Relaxed structures: GaAs/AlAs on In0.25Ga0.75As(001)

Each layer is strained to the substrate's lattice, and an alloy is one quasirandom cell.

A superlattice of the two layers (Al6As12Ga6), relaxed in r2SCAN:
24
Lattice="4.0729 0 0 0 4.0729 0 0 0 33.3654" pbc="T T T"
Ga 0 0 0.686
As 2.036 0 2.077
Ga 2.036 2.036 3.466
As 0 2.036 4.856
Ga 0 0 6.245
As 2.036 0 7.634
Ga 2.036 2.036 9.023
As 0 2.036 10.411
Ga 0 0 11.8
As 2.036 0 13.187
Ga 2.036 2.036 14.576
As 0 2.036 15.971
Al 0 0 17.355
As 2.036 0 18.745
Al 2.036 2.036 20.136
As 0 2.036 21.527
Al 0 0 22.919
As 2.036 0 24.31
Al 2.036 2.036 25.702
As 0 2.036 27.094
Al 0 0 28.486
As 2.036 0 29.878
Al 2.036 2.037 31.269
As 0 2.036 32.655
